Relaxed structures: P63mc ZnO(0001)A on Fm-3m HfO2(111)

4 cells of ZnO(0001)A on 3 of HfO2(111), with [2-1-10] along [1-21]; the film is strained by −4.5% and −4.5% in the plane and +4.4% along its normal. The learned potential PET-MAD placed the film on the substrate, for up to three pairs of terminations. DFT then relaxed up to 6 Å on each side of the interface, with the rest of the substrate held and the rest of the film rigid, and the same atoms of each slab alone.

The interface (21 Hf, 78 O and 36 Zn atoms), relaxed in r2SCAN+rVV10:
135
Lattice="0 6.1702 0 -5.3435 -3.0851 0 0 0 57.6" pbc="T T F"
O -5.342 -1.029 6.956
O -3.56 2.056 6.956
O -1.779 5.141 6.956
Hf -3.565 -0.006 7.755
Hf -1.784 3.079 7.755
Hf -0.003 6.164 7.755
O -5.343 1.027 8.488
O -1.78 1.027 8.488
O -3.561 4.112 8.488
O -3.562 -0.002 9.889
O -1.781 3.083 9.889
O 0 6.168 9.889
Hf -3.568 -2.059 10.631
Hf -1.787 1.026 10.631
Hf -0.006 4.111 10.631
O -3.563 2.055 11.359
O 0 2.055 11.359
O -1.782 5.14 11.359
O -3.562 -2.057 12.826
O -1.781 1.028 12.826
O 0 4.114 12.826
Hf -1.781 -1.028 13.553
Hf -3.562 2.057 13.553
Hf 0 2.057 13.553
O -3.562 0 14.28
O 0 0 14.28
O -1.781 3.085 14.28
O -1.781 -1.028 15.735
O -3.562 2.057 15.735
O 0 2.057 15.735
Hf -3.562 0 16.462
Hf 0 0 16.462
Hf -1.781 3.085 16.462
O -3.562 -2.057 17.189
O -1.781 1.028 17.189
O 0 4.114 17.189
O -3.562 0 18.643
O 0 0 18.643
O -1.781 3.085 18.643
Hf -3.562 -2.057 19.371
Hf -1.781 1.028 19.371
Hf 0 4.114 19.371
O -1.781 -1.028 20.098
O -3.562 2.057 20.098
O 0 2.057 20.098
O -3.598 -2.049 21.529
O -1.772 0.956 21.615
O -5.321 1.108 21.555
Hf -1.816 5.091 22.231
Hf -3.536 2.052 22.337
Hf -0.04 2.053 22.312
O -1.771 3.129 22.848
O -3.696 -0.066 23.061
O -5.182 3.119 23.223
O -1.804 -1.009 24.363
O -3.083 1.846 24.445
O -0.223 2.158 24.598
Hf -3.643 -0.022 25.176
Hf -1.884 3.268 25.225
Hf -0.197 0.099 25.303
O -3.747 -2.06 25.917
O -5.022 1.353 26.047
O -1.949 0.202 26.471
O -1.46 2.825 27.064
Zn -0.291 4.458 28.084
Zn -2.773 -0.004 28.331
Zn -0.435 1.611 28.358
Zn -2.95 3.076 28.372
O -4.819 3.064 28.79
O -4.603 -0.048 28.944
O -1.976 4.601 29.082
O -2.137 1.537 29.269
Zn -4.751 3.055 30.848
Zn -4.688 -0.022 30.921
Zn -2.025 4.595 31.015
Zn -2.061 1.53 31.172
O -0.218 1.516 31.719
O -3.013 3.098 31.741
O -0.223 4.602 31.714
O -2.951 -0.06 31.771
Zn -2.941 -0.023 33.687
Zn -0.269 1.519 33.687
Zn -2.941 3.062 33.687
Zn -0.269 4.604 33.687
O -4.722 -0.024 34.463
O -2.05 1.519 34.463
O -4.722 3.062 34.463
O -2.05 4.604 34.463
Zn -4.721 -0.023 36.403
Zn -2.05 1.519 36.403
Zn -4.721 3.062 36.403
Zn -2.05 4.604 36.403
O -2.94 -0.024 37.178
O -0.268 1.519 37.178
O -2.94 3.061 37.178
O -0.268 4.604 37.178
Zn -2.941 -0.023 39.118
Zn -0.269 1.519 39.118
Zn -2.941 3.062 39.118
Zn -0.269 4.604 39.118
O -4.722 -0.024 39.894
O -2.05 1.519 39.894
O -4.722 3.062 39.894
O -2.05 4.604 39.894
Zn -4.721 -0.023 41.834
Zn -2.05 1.519 41.834
Zn -4.721 3.062 41.834
Zn -2.05 4.604 41.834
O -2.94 -0.024 42.609
O -0.268 1.519 42.609
O -2.94 3.061 42.609
O -0.268 4.604 42.609
Zn -2.941 -0.023 44.549
Zn -0.269 1.519 44.549
Zn -2.941 3.062 44.549
Zn -0.269 4.604 44.549
O -4.722 -0.024 45.324
O -2.05 1.519 45.324
O -4.722 3.062 45.324
O -2.05 4.604 45.324
Zn -4.713 -0.026 47.271
Zn -2.059 1.512 47.27
Zn -4.726 3.059 47.26
Zn -2.054 4.614 47.27
O -2.941 -0.023 47.996
O -0.265 1.505 48.043
O -2.957 3.065 48.042
O -0.262 4.614 48.048
Zn -2.941 -0.021 50.017
Zn -0.383 1.693 49.974
Zn -2.737 3.071 49.974
Zn -0.368 4.42 49.983
O -4.696 -0.036 50.667
O -2.075 1.503 50.672
O -2.059 4.634 50.672

The strained slab of P63mc ZnO(0001)A alone (36 O and 36 Zn atoms), relaxed in r2SCAN+rVV10:
72
Lattice="0 6.1702 0 -5.3435 -3.0851 0 0 0 38.4" pbc="T T F"
O -1.171 3.063 7.369
Zn -0.356 1.65 8.455
Zn -2.803 3.063 8.455
Zn -0.356 4.476 8.455
O -4.734 3.063 8.957
Zn -2.953 -0.022 9.145
O -4.762 -0.022 9.498
O -2.049 1.544 9.497
O -2.048 4.582 9.497
Zn -4.733 3.062 11.075
Zn -4.766 -0.023 11.43
Zn -2.045 1.548 11.43
Zn -2.045 4.575 11.429
O -2.952 -0.023 12.116
O -0.239 1.448 12.08
O -3.034 3.062 12.08
O -0.239 4.675 12.08
Zn -2.951 -0.025 14.038
Zn -0.279 1.518 14.038
Zn -2.951 3.06 14.038
Zn -0.279 4.603 14.038
O -4.733 -0.025 14.814
O -2.061 1.517 14.814
O -4.733 3.06 14.814
O -2.061 4.602 14.814
Zn -4.732 -0.025 16.754
Zn -2.06 1.517 16.754
Zn -4.732 3.06 16.754
Zn -2.06 4.603 16.754
O -2.95 -0.026 17.529
O -0.279 1.517 17.529
O -2.95 3.059 17.529
O -0.279 4.602 17.529
Zn -2.951 -0.025 19.469
Zn -0.279 1.518 19.469
Zn -2.951 3.06 19.469
Zn -0.279 4.603 19.469
O -4.733 -0.025 20.244
O -2.061 1.517 20.244
O -4.733 3.06 20.244
O -2.061 4.602 20.244
Zn -4.732 -0.025 22.184
Zn -2.06 1.517 22.184
Zn -4.732 3.06 22.184
Zn -2.06 4.603 22.184
O -2.95 -0.026 22.959
O -0.279 1.517 22.959
O -2.95 3.059 22.959
O -0.279 4.602 22.959
Zn -2.951 -0.025 24.899
Zn -0.279 1.518 24.899
Zn -2.951 3.06 24.899
Zn -0.279 4.603 24.899
O -4.733 -0.025 25.675
O -2.061 1.517 25.675
O -4.733 3.06 25.675
O -2.061 4.602 25.675
Zn -4.724 -0.027 27.622
Zn -2.07 1.51 27.62
Zn -4.737 3.057 27.61
Zn -2.065 4.612 27.621
O -2.952 -0.025 28.347
O -0.276 1.504 28.394
O -2.968 3.063 28.393
O -0.273 4.612 28.399
Zn -0.394 1.691 30.325
Zn -2.747 3.07 30.325
Zn -0.379 4.418 30.334
Zn -2.952 -0.023 30.368
O -4.706 -0.038 31.018
O -2.085 1.501 31.023
O -2.07 4.632 31.022

The interface (21 Hf, 78 O and 36 Zn atoms), relaxed in r2SCAN+rVV10:
135
Lattice="0 6.1702 0 -5.3435 -3.0851 0 0 0 57.6" pbc="T T F"
O -5.342 -1.029 6.772
O -3.56 2.056 6.772
O -1.779 5.141 6.772
Hf -3.565 -0.006 7.571
Hf -1.784 3.079 7.571
Hf -0.003 6.164 7.571
O -5.343 1.027 8.303
O -1.78 1.027 8.303
O -3.561 4.112 8.303
O -3.562 -0.002 9.705
O -1.781 3.083 9.705
O 0 6.168 9.705
Hf -3.568 -2.059 10.447
Hf -1.787 1.026 10.447
Hf -0.006 4.111 10.447
O -3.563 2.055 11.175
O 0 2.055 11.175
O -1.782 5.14 11.175
O -3.562 -2.057 12.642
O -1.781 1.028 12.642
O 0 4.114 12.642
Hf -1.781 -1.028 13.369
Hf -3.562 2.057 13.369
Hf 0 2.057 13.369
O -3.562 0 14.097
O 0 0 14.097
O -1.781 3.085 14.097
O -1.781 -1.028 15.551
O -3.562 2.057 15.551
O 0 2.057 15.551
Hf -3.562 0 16.278
Hf 0 0 16.278
Hf -1.781 3.085 16.278
O -3.562 -2.057 17.005
O -1.781 1.028 17.005
O 0 4.114 17.005
O -3.562 0 18.46
O 0 0 18.46
O -1.781 3.085 18.46
Hf -3.562 -2.057 19.187
Hf -1.781 1.028 19.187
Hf 0 4.114 19.187
O -1.781 -1.028 19.914
O -3.562 2.057 19.914
O 0 2.057 19.914
O -5.332 1.034 21.385
O -1.792 1.036 21.385
O -3.563 4.1 21.385
Hf -5.342 -1.029 22.117
Hf -1.781 -1.027 22.112
Hf -3.564 2.056 22.116
O -3.56 -0.031 22.857
O -0.028 0.013 22.857
O -1.756 3.102 22.856
O -3.564 2.056 24.205
O -5.343 -1.029 24.29
O -1.781 -1.027 24.293
Hf -3.558 -0.013 25.001
Hf -0.014 0.003 25.002
Hf -1.773 3.095 24.992
O -5.274 1.065 25.69
O -1.85 1.073 25.689
O -3.564 4.032 25.688
Zn -5.072 1.051 27.717
Zn -1.928 1.257 27.716
Zn -3.673 3.871 27.716
O -3.564 -0.428 27.831
O -0.365 0.222 27.83
O -1.403 3.298 27.847
O -3.559 2.058 28.235
Zn -3.533 -0.8 29.822
Zn -0.702 0.386 29.822
Zn -1.089 3.511 29.83
Zn -3.556 2.061 30.17
O -1.776 -1.023 30.621
O -4.327 -2.421 30.664
O -4.631 0.548 30.666
O -1.709 1.882 30.666
Zn -4.447 -2.567 32.606
Zn -1.775 -1.025 32.606
Zn -4.447 0.518 32.606
Zn -1.775 2.061 32.606
O -3.556 -1.025 33.382
O -0.885 0.518 33.382
O -3.556 2.06 33.382
O -0.885 3.603 33.382
Zn -3.556 -1.025 35.321
Zn -0.884 0.518 35.321
Zn -3.556 2.06 35.321
Zn -0.884 3.603 35.321
O -4.446 0.517 36.097
O -1.774 2.06 36.097
O -4.446 3.602 36.097
O -1.774 5.145 36.097
Zn -4.447 -2.567 38.036
Zn -1.775 -1.025 38.036
Zn -4.447 0.518 38.036
Zn -1.775 2.061 38.036
O -3.556 -1.025 38.812
O -0.885 0.518 38.812
O -3.556 2.06 38.812
O -0.885 3.603 38.812
Zn -3.556 -1.025 40.752
Zn -0.884 0.518 40.752
Zn -3.556 2.06 40.752
Zn -0.884 3.603 40.752
O -4.446 0.517 41.527
O -1.774 2.06 41.527
O -4.446 3.602 41.527
O -1.774 5.145 41.527
Zn -4.447 -2.567 43.467
Zn -1.775 -1.025 43.467
Zn -4.447 0.518 43.467
Zn -1.775 2.061 43.467
O -3.556 -1.025 44.243
O -0.885 0.518 44.243
O -3.556 2.06 44.243
O -0.885 3.603 44.243
Zn -3.5 -1.025 46.201
Zn -0.916 0.469 46.2
Zn -3.558 2.059 46.154
Zn -0.915 3.65 46.201
O -4.451 -2.563 46.876
O -4.451 0.512 46.878
O -1.772 2.06 46.88
O -1.775 -1.025 47.136
Zn -4.399 0.608 48.801
Zn -1.882 2.063 48.805
Zn -4.4 3.516 48.8
Zn -1.777 -1.025 49.232
O -3.562 2.063 49.613
O -3.656 -1.025 49.694
O -0.84 0.605 49.696
O -0.837 3.518 49.699
Zn -5.337 -1.025 50.614

The strained slab of P63mc ZnO(0001)A alone (36 O and 36 Zn atoms), relaxed in r2SCAN+rVV10:
72
Lattice="0 6.1702 0 -5.3435 -3.0851 0 0 0 36" pbc="T T F"
Zn -4.019 -2.314 6.503
Zn -4.877 0.767 6.502
Zn -1.778 1.568 6.502
O -3.539 -0.594 6.824
O -0.524 0.297 6.823
O -3.559 2.065 6.775
O -1.262 3.407 6.822
Zn -3.524 -0.891 8.759
Zn -0.791 0.43 8.758
Zn -3.558 2.065 8.847
Zn -1.014 3.572 8.758
O -4.357 -2.496 9.535
O -4.551 0.569 9.535
O -1.765 1.953 9.535
O -1.775 -1.02 9.562
Zn -4.448 -2.564 11.491
Zn -1.777 -1.021 11.491
Zn -4.448 0.521 11.491
Zn -1.777 2.064 11.491
O -3.558 -1.021 12.267
O -0.886 0.521 12.267
O -3.558 2.064 12.267
O -0.886 3.606 12.267
Zn -3.558 -1.021 14.207
Zn -0.886 0.521 14.207
Zn -3.558 2.064 14.207
Zn -0.886 3.606 14.207
O -4.447 -2.564 14.982
O -1.776 -1.022 14.982
O -4.447 0.521 14.982
O -1.776 2.063 14.982
Zn -4.448 -2.564 16.922
Zn -1.777 -1.021 16.922
Zn -4.448 0.521 16.922
Zn -1.777 2.064 16.922
O -3.558 -1.021 17.698
O -0.886 0.521 17.698
O -3.558 2.064 17.698
O -0.886 3.606 17.698
Zn -3.558 -1.021 19.638
Zn -0.886 0.521 19.638
Zn -3.558 2.064 19.638
Zn -0.886 3.606 19.638
O -4.447 -2.564 20.413
O -1.776 -1.022 20.413
O -4.447 0.521 20.413
O -1.776 2.063 20.413
Zn -4.448 -2.564 22.353
Zn -1.777 -1.021 22.353
Zn -4.448 0.521 22.353
Zn -1.777 2.064 22.353
O -3.558 -1.021 23.128
O -0.886 0.521 23.128
O -3.558 2.064 23.128
O -0.886 3.606 23.128
Zn -3.56 2.062 25.039
Zn -3.502 -1.022 25.086
Zn -0.917 0.472 25.086
Zn -0.917 3.653 25.086
O -4.453 -2.559 25.761
O -4.452 0.516 25.764
O -1.773 2.064 25.766
O -1.777 -1.022 26.021
Zn -4.401 0.611 27.686
Zn -1.884 2.067 27.69
Zn -4.402 3.519 27.685
Zn -1.779 -1.022 28.118
O -3.563 2.066 28.499
O -3.658 -1.021 28.58
O -0.841 0.608 28.582
O -0.839 3.521 28.585
Zn -5.338 -1.022 29.499
